Relaxed structures from a DFT study of an O vacancy holding one H in amorphous In-Ga oxide (In:Ga = 2:1)

They can include metastable forms and reference structures, such as a clean host or a free molecule. Learned potentials proposed many of the starting structures, and made any amorphous part.

A periodic cell (Ga24HIn48O107, charge +1), relaxed in r2SCAN:
180
Lattice="13.2072 0 0 0 13.2072 0 0 0 13.2072" pbc="T T T"
Ga 12.623 7.605 0.211
O 4.397 11.92 0.155
Ga 1.508 0.322 0.296
O 12.93 0.935 0.27
O 12.934 3.855 0.312
O 4.792 7.706 0.253
O 0.663 8.972 0.343
O 9.671 11.425 0.296
In 5.434 5.709 0.425
In 1.636 5.1 0.508
O 3.812 4.229 0.652
Ga 11.359 4.702 0.809
In 11.208 12.793 0.882
O 6.569 9.833 0.982
O 9.95 1.207 1.081
In 7.795 11.507 1.156
In 7.084 2.789 1.414
O 12.066 6.328 1.469
O 2.217 6.878 1.504
Ga 3.49 11.241 1.53
O 1.754 11.977 1.496
O 6.796 4.814 1.681
In 0.098 10.553 1.69
O 5.244 1.743 1.759
O 8.801 7.404 1.787
O 1.857 1.362 1.935
O 3.476 9.443 1.861
In 13.104 2.498 2.025
In 3.389 2.903 2.27
In 5.478 8.827 2.32
O 11.181 3.794 2.422
O 1.439 4.021 2.35
O 11.93 11.754 2.547
O 7.172 12.784 2.686
O 8.813 10.529 2.834
Ga 9.317 8.834 2.854
O 5.729 6.934 3.027
In 9.996 1.921 3.093
In 7.748 6.098 3.059
Ga 11.541 6.703 3.145
O 3.953 12.134 3.129
Ga 2.336 0.049 3.197
O 11.966 1.271 3.185
O 8.09 2.703 3.199
In 2.353 8.22 3.242
O 0.624 9.291 3.205
O 11.09 8.481 3.255
In 5.543 0.555 3.512
O 3.499 1.356 4.017
O 3.692 4.147 3.958
O 10.079 5.879 4.096
O 6.134 9.857 4.063
In 1.473 5.106 4.166
O 12.796 6.131 4.338
In 8.159 11.854 4.308
O 8.443 8.011 4.396
O 1.064 12.77 4.412
In 12.039 12.777 4.395
O 9.713 0.055 4.466
O 2.87 6.691 4.544
In 4.834 5.854 4.564
In 12.495 9.232 4.75
O 3.267 9.52 4.747
O 0.11 3.428 4.774
In 11.421 4.311 4.881
O 7.014 5.24 4.877
O 5.96 2.073 5.008
In 4.682 11.061 5.019
O 9.945 2.872 5.245
In 7.791 3.19 5.257
O 6.319 12.614 5.28
Ga 9.812 7.203 5.406
Ga 7.109 8.983 5.371
O 11.583 10.942 5.352
In 4.029 2.828 5.589
O 0.828 8.314 5.902
O 8.276 10.36 5.961
In 1.907 0.299 6.121
O 11.224 8.123 6.086
O 3.695 12.524 6.24
O 11.972 0.529 6.306
O 6.291 7.6 6.273
Ga 2.499 8.97 6.281
In 9.908 0.832 6.437
O 1.334 5.163 6.444
O 2.21 2.294 6.518
Ga 0.758 3.386 6.488
O 4.492 4.86 6.459
Ga 6.209 0.845 6.563
Ga 7.22 5.96 6.737
O 7.942 1.509 6.867
O 11.652 5.248 6.932
O 8.959 6.542 6.862
O 5.458 10.309 6.942
In 12.958 6.902 6.97
In 10.412 10.382 6.952
O 7.49 4.085 7.221
O 4.961 2.098 7.427
In 2.922 5.999 7.461
O 3.586 8.004 7.516
O 2.119 10.326 7.497
O 9.423 12.158 7.667
In 7.4 11.292 7.787
O 12.882 2.947 7.879
O 0.998 12.978 7.885
O 12.336 10.184 8.016
In 4.073 11.55 8.027
Ga 0.568 11.227 8.101
O 5.976 12.861 8.101
In 12.477 0.973 8.307
In 5.457 4.127 8.287
In 5.569 8.434 8.256
O 10.29 1.609 8.457
Ga 11.834 4.306 8.53
O 6.443 6.111 8.472
O 1.345 7.084 8.511
O 10.017 9 8.489
In 9.943 6.785 8.632
In 8.532 2.819 8.683
O 7.293 9.447 8.736
O 11.935 7.24 8.992
O 3.823 5.238 9.138
O 10.121 4.548 9.234
In 5.071 1.191 9.385
In 2.282 8.905 9.384
O 6.509 2.735 9.549
Ga 11.784 9.127 9.459
O 4.05 10.07 9.501
O 11.967 12.715 9.68
O 1.318 10.978 9.822
In 9.862 13.086 9.803
H 1.927 11.736 9.918
O 12.82 4.769 10.015
O 8.297 11.733 10.106
In 8.768 9.491 10.168
O 3.674 2.497 10.275
In 0.447 6.649 10.382
O 8.96 7.148 10.414
O 5.469 7.661 10.392
In 2.349 0.844 10.549
O 0.307 1.614 10.485
In 7.074 6.184 10.505
O 0.216 8.829 10.471
Ga 4.087 6.382 10.556
O 8.593 1.542 10.688
O 10.796 10.073 10.745
O 8.069 4.353 10.787
O 5.359 13 10.94
O 2.611 7.376 11.01
Ga 9.891 4.422 11.162
Ga 7.025 12.131 11.348
Ga 12.562 0.22 11.388
Ga 7.222 2.746 11.383
O 6.183 10.468 11.374
In 4.228 11.127 11.363
In 13.204 3.389 11.51
O 4.933 5.12 11.607
O 10.934 3.021 11.709
In 0.625 10.433 11.82
O 1.01 12.582 11.844
O 10.752 0.227 11.851
Ga 3.85 3.491 11.908
O 2.014 4.067 11.909
O 2.676 10.017 12.128
O 8.578 9.202 12.233
O 5.615 2.578 12.334
O 0.322 6.378 12.425
In 6.408 8.718 12.409
Ga 9.742 1.719 12.467
O 2.967 1.145 12.63
O 7.167 6.705 12.577
Ga 10.546 10.13 12.581
O 10.259 5.438 12.693
In 9.209 7.265 12.878
In 5.092 0.651 13.04
O 8.268 2.797 12.965
O 12.239 11.057 13.035
O 7.133 12.975 12.96
O 11.01 8.397 13.127
In 2.737 8.207 13.157

A periodic cell (Ga24HIn48O107, charge +1), relaxed in HSE06:
180
Lattice="13.2072 0 0 0 13.2072 0 0 0 13.2072" pbc="T T T"
Ga 12.622 7.606 0.208
O 4.794 7.705 0.237
O 4.389 11.918 0.164
Ga 1.498 0.307 0.307
O 12.934 0.937 0.332
O 12.961 3.868 0.288
O 0.657 8.976 0.349
O 9.665 11.405 0.303
In 5.428 5.715 0.395
In 1.644 5.099 0.51
O 3.825 4.223 0.656
Ga 11.372 4.698 0.766
In 11.203 12.776 0.86
O 6.596 9.803 1.007
O 9.964 1.192 1.094
In 7.795 11.495 1.168
In 7.071 2.816 1.424
O 12.058 6.325 1.452
O 2.214 6.888 1.467
Ga 3.482 11.241 1.54
O 1.747 11.962 1.498
O 6.772 4.838 1.674
In 0.093 10.553 1.696
O 5.254 1.742 1.756
O 8.79 7.399 1.804
O 1.88 1.354 1.941
O 3.491 9.44 1.871
In 13.09 2.481 1.996
In 3.386 2.893 2.257
O 1.435 4.006 2.345
In 5.478 8.839 2.341
O 11.184 3.777 2.359
O 11.946 11.783 2.535
O 7.139 12.746 2.694
Ga 9.323 8.826 2.87
O 8.803 10.515 2.85
In 10.009 1.943 3.08
In 7.715 6.115 3.059
Ga 11.541 6.673 3.134
O 5.722 6.958 3.065
O 3.939 12.125 3.139
Ga 2.339 0.052 3.209
O 11.972 1.314 3.239
O 8.098 2.711 3.186
In 2.341 8.224 3.227
O 0.615 9.292 3.21
O 11.089 8.451 3.266
In 5.535 0.549 3.511
O 3.697 4.113 3.946
O 3.516 1.341 4.026
O 10.099 5.858 4.103
O 6.118 9.841 4.091
In 1.452 5.086 4.159
O 12.798 6.106 4.317
In 8.149 11.858 4.304
O 8.463 8.007 4.412
O 1.061 12.797 4.422
In 12.03 12.781 4.385
O 9.688 0.056 4.458
In 4.805 5.816 4.528
O 2.854 6.66 4.468
O 0.111 3.446 4.819
In 12.489 9.212 4.755
O 3.26 9.506 4.754
In 11.429 4.309 4.919
O 7.006 5.253 4.872
O 5.963 2.073 5
In 4.671 11.049 5.038
O 9.937 2.886 5.228
In 7.789 3.194 5.235
O 11.58 10.926 5.34
O 6.295 12.617 5.278
Ga 9.834 7.182 5.403
Ga 7.136 8.989 5.374
In 4.035 2.821 5.582
O 0.829 8.305 5.905
O 8.268 10.387 5.958
In 1.919 0.303 6.123
O 11.253 8.084 6.082
O 11.912 0.505 6.293
O 6.363 7.637 6.342
Ga 2.498 8.961 6.289
O 3.665 12.483 6.259
In 9.872 0.833 6.417
O 4.49 4.862 6.438
O 2.217 2.292 6.503
Ga 0.778 3.4 6.52
O 1.361 5.169 6.457
Ga 6.206 0.849 6.555
Ga 7.241 5.961 6.737
O 7.931 1.511 6.85
O 11.696 5.235 6.947
O 8.994 6.505 6.859
In 12.975 6.901 6.981
O 5.441 10.327 6.966
In 10.417 10.433 6.96
O 7.508 4.072 7.19
O 4.965 2.102 7.424
In 2.937 6 7.473
O 3.603 7.991 7.5
O 2.113 10.292 7.525
O 9.396 12.169 7.672
In 7.39 11.306 7.778
O 0.952 12.97 7.839
O 12.889 2.93 7.895
O 12.322 10.22 8.024
Ga 0.583 11.219 8.098
In 4.073 11.563 8.051
O 5.972 12.871 8.098
In 12.441 0.96 8.255
In 5.472 4.121 8.26
In 5.575 8.465 8.251
O 10.259 1.62 8.43
Ga 11.845 4.3 8.546
O 6.468 6.05 8.47
O 1.357 7.093 8.518
O 10.019 9.022 8.463
In 9.957 6.805 8.62
In 8.525 2.826 8.659
O 7.278 9.498 8.763
O 11.938 7.256 8.987
O 3.84 5.221 9.124
O 10.136 4.552 9.247
In 5.085 1.2 9.393
In 2.282 8.914 9.396
Ga 11.787 9.138 9.447
O 6.524 2.739 9.536
O 4.027 10.091 9.516
O 11.924 12.776 9.672
O 1.297 10.998 9.83
In 9.834 13.13 9.816
H 1.902 11.751 9.932
O 12.85 4.778 10.008
O 8.314 11.747 10.143
In 8.781 9.495 10.155
O 3.682 2.477 10.289
O 5.477 7.644 10.337
In 0.449 6.667 10.378
O 8.95 7.17 10.367
O 0.336 1.625 10.526
In 7.092 6.198 10.483
Ga 4.097 6.379 10.53
O 0.224 8.841 10.46
In 2.363 0.833 10.564
O 8.618 1.578 10.687
O 10.796 10.045 10.748
O 8.065 4.368 10.808
O 5.366 12.993 10.935
O 2.631 7.384 10.995
Ga 9.886 4.422 11.161
Ga 12.557 0.24 11.365
Ga 7.232 2.753 11.382
O 6.153 10.456 11.404
In 4.213 11.135 11.377
Ga 7.013 12.105 11.359
In 0.04 3.411 11.499
O 4.924 5.128 11.604
O 10.937 3.05 11.755
In 0.617 10.433 11.828
O 10.765 0.249 11.87
Ga 3.865 3.499 11.897
O 2.038 4.081 11.919
O 0.96 12.576 11.864
O 2.664 10.018 12.13
O 8.579 9.185 12.214
O 5.615 2.564 12.315
O 0.326 6.394 12.41
In 6.421 8.722 12.429
Ga 9.759 1.74 12.497
O 2.962 1.103 12.634
O 7.169 6.718 12.553
Ga 10.54 10.115 12.582
O 10.252 5.457 12.677
In 9.202 7.267 12.897
In 5.094 0.644 13.038
O 8.249 2.771 12.982
O 12.227 11.03 13.045
O 7.111 12.939 12.972
In 2.741 8.209 13.14
O 11 8.388 13.135

A periodic cell (Ga24HIn48O107, charge +1), relaxed in r2SCAN:
180
Lattice="13.2072 0 0 0 13.2072 0 0 0 13.2072" pbc="T T T"
Ga 12.595 7.645 0.098
O 4.398 11.94 0.129
O 12.935 0.91 0.238
Ga 1.515 0.307 0.281
O 12.921 3.846 0.307
O 4.783 7.692 0.262
O 9.666 11.45 0.288
In 5.435 5.704 0.446
O 0.668 8.963 0.37
In 1.626 5.1 0.518
O 3.814 4.226 0.663
Ga 11.361 4.724 0.801
In 11.213 12.791 0.88
O 6.52 9.863 0.985
O 9.993 1.232 1.063
In 7.782 11.512 1.132
In 7.085 2.783 1.414
O 12.038 6.372 1.414
O 2.241 6.853 1.542
Ga 3.499 11.212 1.479
O 1.765 11.979 1.492
O 6.802 4.806 1.696
In 0.096 10.544 1.669
O 5.228 1.748 1.772
O 8.783 7.416 1.791
O 1.852 1.361 1.918
O 3.483 9.431 1.878
In 13.101 2.498 2.009
In 3.375 2.901 2.276
In 5.481 8.822 2.338
O 11.191 3.81 2.421
O 1.432 4.016 2.355
O 11.939 11.753 2.54
O 7.19 12.804 2.666
O 8.816 10.54 2.811
Ga 9.313 8.844 2.852
O 5.725 6.922 3.03
Ga 2.33 0.008 3.136
In 10.013 1.932 3.085
In 7.751 6.101 3.067
Ga 11.547 6.722 3.105
O 3.966 12.128 3.09
O 11.981 1.274 3.191
O 8.097 2.684 3.2
In 2.346 8.211 3.247
O 0.651 9.335 3.223
O 11.09 8.497 3.251
In 5.542 0.549 3.505
O 3.685 4.14 3.968
O 3.447 1.326 4.05
O 10.086 5.899 4.079
O 6.161 9.868 4.053
In 1.469 5.112 4.17
O 12.801 6.145 4.298
In 8.174 11.858 4.29
O 8.439 8.026 4.397
O 1.062 12.731 4.374
In 12.043 12.77 4.395
O 9.744 0.051 4.474
In 4.832 5.853 4.574
O 2.866 6.688 4.569
In 12.496 9.249 4.736
O 3.308 9.495 4.726
O 0.124 3.442 4.787
In 11.428 4.331 4.864
O 7.017 5.229 4.881
O 5.951 2.073 4.999
In 4.692 11.066 4.985
O 9.966 2.869 5.239
In 7.804 3.178 5.258
O 6.336 12.619 5.258
Ga 9.815 7.216 5.393
Ga 7.108 9.004 5.388
O 11.597 10.953 5.37
In 4.025 2.834 5.599
O 0.825 8.333 5.909
In 1.957 0.33 5.998
O 8.299 10.372 5.958
O 11.208 8.164 6.082
O 3.734 12.564 6.213
O 12.042 0.517 6.344
O 6.297 7.592 6.264
Ga 2.499 8.997 6.254
In 9.942 0.817 6.442
Ga 6.213 0.846 6.546
Ga 0.75 3.402 6.507
O 4.481 4.866 6.471
O 1.32 5.182 6.475
O 2.196 2.287 6.558
Ga 7.234 5.95 6.731
O 8.968 6.542 6.85
O 7.958 1.494 6.852
O 11.667 5.261 6.899
O 5.495 10.305 6.885
In 12.936 6.952 6.995
In 10.435 10.351 6.965
O 7.497 4.072 7.224
O 4.967 2.111 7.417
O 2.176 10.426 7.385
In 2.908 6.018 7.467
O 3.589 8.026 7.507
O 9.467 12.143 7.676
In 7.423 11.312 7.78
O 12.868 2.971 7.895
O 1.053 12.928 7.886
In 4.11 11.539 7.979
O 12.331 10.153 8.077
O 5.975 12.868 8.081
In 5.596 8.423 8.239
In 5.46 4.14 8.295
Ga 0.639 11.078 8.266
In 12.436 1.02 8.354
O 10.288 1.568 8.468
Ga 11.836 4.364 8.522
O 6.46 6.115 8.471
O 1.345 7.164 8.546
O 9.992 8.999 8.53
H 1.799 13.102 8.532
In 9.914 6.798 8.64
In 8.53 2.789 8.693
O 7.302 9.448 8.696
O 11.918 7.237 8.937
O 3.822 5.269 9.14
O 10.118 4.557 9.226
In 2.444 8.879 9.34
In 5.042 1.2 9.363
Ga 11.695 9.151 9.542
O 4.181 10.078 9.454
O 6.498 2.729 9.55
O 12.038 12.692 9.672
O 1.426 10.649 9.845
In 9.891 13.001 9.816
O 12.833 4.807 10.005
O 8.215 11.769 10.048
In 8.694 9.511 10.191
O 3.684 2.515 10.295
In 0.402 6.712 10.392
O 8.946 7.151 10.431
O 5.461 7.66 10.388
O 0.294 1.627 10.478
In 7.062 6.181 10.522
In 2.357 0.85 10.588
Ga 4.073 6.391 10.578
O 8.597 1.548 10.677
O 10.651 10.255 10.713
O 8.061 4.351 10.786
O 12.985 8.707 10.843
O 5.288 12.992 10.914
O 2.61 7.432 11.015
Ga 9.884 4.436 11.154
In 4.19 11.107 11.34
Ga 6.968 12.143 11.32
Ga 12.586 0.212 11.402
Ga 7.226 2.738 11.383
O 6.162 10.469 11.376
In 13.204 3.417 11.493
O 4.921 5.129 11.62
O 10.936 3.036 11.688
O 10.759 0.231 11.814
In 0.667 10.416 11.774
O 1.053 12.582 11.804
Ga 3.851 3.499 11.923
O 2.014 4.057 11.927
O 8.518 9.203 12.244
O 2.708 10.046 12.265
Ga 9.754 1.726 12.442
O 5.625 2.586 12.352
O 0.351 6.358 12.438
In 6.379 8.721 12.425
O 2.968 1.155 12.635
O 7.153 6.699 12.59
Ga 10.565 10.181 12.556
O 10.254 5.455 12.681
In 9.192 7.283 12.882
O 7.118 12.986 12.928
In 5.088 0.661 13.039
O 8.274 2.787 12.966
O 12.263 11.083 13.002
O 10.966 8.448 13.134
In 2.727 8.195 13.198

A periodic cell (Ga24HIn48O107, charge +1), relaxed in HSE06:
180
Lattice="13.2072 0 0 0 13.2072 0 0 0 13.2072" pbc="T T T"
Ga 12.602 7.647 0.097
O 4.399 11.93 0.141
O 4.791 7.691 0.248
Ga 1.5 0.286 0.283
O 12.932 0.905 0.278
O 12.945 3.853 0.285
O 9.661 11.423 0.307
In 5.431 5.705 0.412
O 0.668 8.967 0.376
In 1.637 5.102 0.519
O 3.829 4.217 0.664
Ga 11.377 4.723 0.765
In 11.204 12.77 0.87
O 6.557 9.829 1.015
O 10.01 1.218 1.088
In 7.781 11.503 1.149
In 7.075 2.804 1.427
O 12.035 6.369 1.403
O 2.246 6.866 1.503
Ga 3.494 11.216 1.494
O 1.76 11.968 1.497
O 6.785 4.827 1.684
In 0.094 10.541 1.676
O 5.241 1.744 1.764
O 8.773 7.412 1.807
O 1.865 1.355 1.916
O 3.498 9.431 1.882
In 13.09 2.483 1.979
In 3.373 2.893 2.261
O 1.429 4.006 2.348
O 11.196 3.797 2.367
In 5.48 8.832 2.36
O 11.96 11.776 2.534
O 7.164 12.776 2.676
O 8.805 10.53 2.834
Ga 9.316 8.838 2.867
Ga 2.331 0.017 3.145
In 10.031 1.96 3.081
In 7.719 6.117 3.067
Ga 11.545 6.7 3.096
O 5.718 6.944 3.066
O 3.952 12.122 3.103
O 11.992 1.31 3.232
O 8.107 2.694 3.189
In 2.338 8.212 3.226
O 0.641 9.327 3.227
O 11.087 8.474 3.262
In 5.533 0.544 3.502
O 3.466 1.32 4.044
O 3.689 4.108 3.955
O 10.104 5.884 4.087
O 6.144 9.853 4.08
In 1.447 5.096 4.162
O 12.801 6.127 4.28
In 8.166 11.869 4.292
O 8.456 8.025 4.415
O 1.062 12.763 4.387
In 12.037 12.777 4.389
O 9.731 0.051 4.471
In 4.802 5.815 4.538
O 2.849 6.66 4.496
In 12.491 9.233 4.742
O 3.304 9.482 4.727
O 0.121 3.464 4.827
In 11.434 4.337 4.9
O 7.009 5.244 4.875
O 5.953 2.074 4.989
In 4.684 11.056 5.003
O 9.962 2.885 5.22
In 7.802 3.182 5.238
O 6.316 12.624 5.252
Ga 9.835 7.204 5.392
Ga 7.135 9.015 5.395
O 11.603 10.942 5.365
In 4.029 2.825 5.589
O 0.824 8.333 5.922
In 1.967 0.327 6.008
O 8.291 10.403 5.96
O 11.233 8.136 6.079
O 3.717 12.543 6.224
O 11.997 0.503 6.337
O 6.365 7.633 6.335
Ga 2.502 8.99 6.257
In 9.915 0.819 6.425
O 4.477 4.87 6.448
Ga 6.209 0.85 6.538
O 2.199 2.283 6.533
Ga 0.768 3.417 6.534
O 1.346 5.188 6.487
Ga 7.253 5.955 6.731
O 7.949 1.495 6.831
O 9.001 6.511 6.847
O 11.707 5.253 6.917
O 5.478 10.325 6.907
In 12.949 6.956 7.01
In 10.444 10.401 6.978
O 7.516 4.06 7.192
O 4.967 2.115 7.41
O 2.189 10.416 7.387
In 2.921 6.017 7.481
O 3.595 8.019 7.507
O 9.446 12.162 7.68
In 7.422 11.332 7.783
O 12.883 2.962 7.915
O 1.026 12.917 7.875
In 4.109 11.554 7.995
O 12.32 10.193 8.093
O 5.971 12.879 8.078
In 5.601 8.464 8.238
In 12.399 1.018 8.316
In 5.473 4.136 8.262
Ga 0.661 11.056 8.251
O 10.264 1.596 8.432
Ga 11.846 4.359 8.539
O 6.482 6.054 8.467
O 9.997 9.021 8.506
H 1.754 13.099 8.527
In 9.929 6.817 8.627
O 1.355 7.172 8.559
In 8.516 2.796 8.666
O 7.289 9.501 8.726
O 11.921 7.255 8.931
O 3.834 5.247 9.127
O 10.132 4.567 9.239
In 5.048 1.21 9.369
In 2.46 8.877 9.352
O 6.5 2.739 9.534
Ga 11.698 9.16 9.538
O 4.167 10.1 9.464
O 11.974 12.765 9.677
O 1.404 10.616 9.842
In 9.85 13.071 9.829
O 12.853 4.818 10.006
O 8.227 11.786 10.075
In 8.71 9.512 10.181
O 3.675 2.484 10.306
O 5.469 7.641 10.332
In 0.4 6.729 10.393
O 8.937 7.172 10.385
O 0.31 1.638 10.515
In 7.081 6.194 10.498
In 2.354 0.821 10.59
O 8.613 1.588 10.646
Ga 4.087 6.383 10.551
O 10.65 10.224 10.724
O 8.056 4.363 10.81
O 12.975 8.706 10.85
O 5.292 12.979 10.905
O 2.636 7.433 11.004
Ga 9.879 4.433 11.152
Ga 6.956 12.114 11.329
Ga 12.566 0.24 11.396
Ga 7.229 2.742 11.375
O 6.14 10.451 11.406
In 4.184 11.107 11.354
In 0.041 3.437 11.483
O 4.915 5.131 11.614
O 10.934 3.058 11.731
O 10.748 0.249 11.842
In 0.654 10.412 11.778
O 0.996 12.57 11.811
Ga 3.864 3.5 11.905
O 2.037 4.067 11.937
O 8.524 9.184 12.228
O 5.618 2.564 12.322
O 2.696 10.043 12.251
O 0.362 6.368 12.431
In 6.399 8.721 12.449
Ga 9.774 1.748 12.486
O 2.96 1.095 12.629
O 7.157 6.706 12.565
Ga 10.559 10.162 12.563
O 10.246 5.466 12.67
In 9.189 7.28 12.899
O 7.098 12.948 12.937
In 5.088 0.649 13.032
O 8.247 2.74 12.976
O 12.252 11.056 13.02
O 10.962 8.432 13.139
In 2.738 8.201 13.18

A periodic cell (Ga24HIn48O107, charge +1), relaxed in r2SCAN:
180
Lattice="13.2072 0 0 0 13.2072 0 0 0 13.2072" pbc="T T T"
In 2.687 8.126 0.027
O 12.874 0.805 0.133
Ga 12.54 7.617 0.105
O 4.745 7.669 0.24
Ga 1.493 0.343 0.293
O 12.955 3.79 0.378
In 5.418 5.677 0.381
O 0.606 8.918 0.421
O 9.703 11.444 0.362
In 1.639 5.077 0.513
O 3.784 4.204 0.637
Ga 11.386 4.701 0.809
O 6.43 9.935 0.936
In 11.235 12.804 1.008
O 9.97 1.224 1.159
In 7.799 11.498 1.177
In 7.161 2.793 1.447
O 12.031 6.356 1.439
Ga 3.482 11.212 1.366
O 1.754 12.003 1.497
O 6.812 4.813 1.64
O 2.227 6.825 1.595
O 5.312 1.773 1.715
In 0.131 10.541 1.697
O 8.762 7.452 1.791
O 1.782 1.382 1.944
O 3.491 9.448 1.889
In 3.407 2.895 2.248
In 13.148 2.632 2.287
In 5.49 8.848 2.327
O 1.484 4.075 2.393
O 11.217 3.819 2.469
O 11.936 11.673 2.611
O 7.296 12.876 2.682
O 8.793 10.544 2.849
Ga 9.319 8.856 2.867
In 7.744 6.112 3.033
O 5.734 6.943 3.002
O 3.996 12.133 3.01
O 11.996 1.172 3.103
Ga 11.553 6.733 3.123
Ga 2.368 0.029 3.173
In 10.055 1.939 3.161
O 8.193 2.822 3.205
In 2.375 8.246 3.266
O 11.09 8.505 3.279
O 0.658 9.331 3.257
In 5.579 0.543 3.449
O 3.561 1.367 3.893
O 3.718 4.154 3.933
O 6.143 9.898 4.049
O 10.084 5.932 4.096
In 1.492 5.17 4.177
O 12.796 6.158 4.334
In 8.216 11.898 4.33
O 8.441 8.072 4.413
O 1.118 12.753 4.425
In 12.111 12.755 4.428
O 9.803 0.075 4.524
In 4.848 5.861 4.533
O 2.893 6.721 4.587
O 0.067 3.415 4.698
O 3.273 9.567 4.741
In 12.503 9.261 4.763
O 6.005 2.086 4.935
In 11.413 4.393 4.915
O 7.032 5.275 4.859
In 4.677 11.113 4.98
O 6.338 12.635 5.234
O 10.009 2.873 5.272
In 7.824 3.217 5.255
Ga 9.826 7.282 5.389
Ga 7.109 9.073 5.393
O 11.616 10.962 5.424
In 4.011 2.786 5.515
O 0.823 8.327 5.936
O 8.307 10.428 5.983
O 11.24 8.169 6.107
O 3.707 12.583 6.234
In 1.797 0.153 6.256
O 6.305 7.65 6.255
Ga 2.466 9.063 6.262
O 12.172 0.505 6.371
O 2.177 2.193 6.407
Ga 0.743 3.309 6.418
O 4.473 4.881 6.405
O 1.326 5.096 6.394
Ga 6.254 0.87 6.489
In 10.036 0.859 6.477
Ga 7.271 6.038 6.688
O 7.997 1.528 6.834
O 9.006 6.585 6.848
O 11.662 5.242 6.946
O 5.508 10.35 6.886
In 12.915 6.943 7.002
In 10.503 10.422 7.058
O 7.547 4.145 7.183
O 5.015 2.191 7.305
In 2.887 6.004 7.375
O 3.547 8.007 7.439
O 2.139 10.478 7.421
O 9.474 12.199 7.713
In 7.416 11.338 7.806
O 12.92 2.95 7.876
In 4.096 11.53 8.009
O 5.972 12.939 8.062
In 5.494 4.281 8.18
In 5.57 8.449 8.24
O 12.408 10.202 8.186
O 1.16 12.999 8.218
In 12.545 0.982 8.438
O 10.388 1.629 8.448
O 6.507 6.201 8.44
Ga 0.687 11.208 8.449
Ga 11.836 4.284 8.541
O 1.317 7.045 8.532
O 10.031 9.007 8.532
In 8.547 2.827 8.635
In 9.935 6.782 8.65
O 7.295 9.468 8.716
O 11.928 7.227 8.962
O 3.825 5.304 9.072
In 5.098 1.401 9.223
O 10.103 4.536 9.249
In 2.385 8.769 9.25
O 4.163 9.887 9.36
O 6.454 2.954 9.497
Ga 11.728 9.13 9.575
O 11.98 12.668 9.753
In 9.837 13.105 9.815
O 1.527 10.549 9.954
O 12.761 4.743 10.069
O 8.237 11.736 10.09
O 3.529 2.344 10.19
In 8.729 9.497 10.18
O 8.498 1.618 10.442
In 0.393 6.636 10.415
O 8.964 7.16 10.44
O 5.448 7.631 10.408
O 0.279 1.57 10.514
In 7.065 6.199 10.515
H 4.875 12.777 10.495
In 2.289 0.668 10.564
Ga 4.044 6.366 10.564
O 5.631 0.101 10.837
O 10.671 10.187 10.764
O 8.055 4.405 10.911
O 12.995 8.644 10.883
O 2.578 7.407 11.009
Ga 9.885 4.449 11.189
In 3.873 11.027 11.198
Ga 7.197 2.756 11.315
O 5.921 10.546 11.325
Ga 7 12.028 11.385
Ga 12.529 0.157 11.479
In 13.204 3.347 11.549
O 4.852 5.073 11.584
O 10.641 0.259 11.82
O 10.915 3.053 11.793
In 0.647 10.346 11.833
O 1.086 12.531 11.786
Ga 3.779 3.401 11.866
O 1.996 4.07 11.875
O 5.551 2.567 12.219
O 8.389 9.241 12.217
In 6.269 8.766 12.36
O 0.332 6.328 12.471
O 2.659 10.028 12.47
O 2.931 1.241 12.63
Ga 9.801 1.733 12.575
O 7.111 6.732 12.58
Ga 10.603 10.213 12.595
O 10.251 5.473 12.722
O 8.202 2.612 12.915
In 9.134 7.316 12.872
O 12.279 11.105 13.025
O 7.089 12.906 12.965
In 5.094 0.688 13.05
O 10.916 8.453 13.154
O 4.264 12.022 13.171
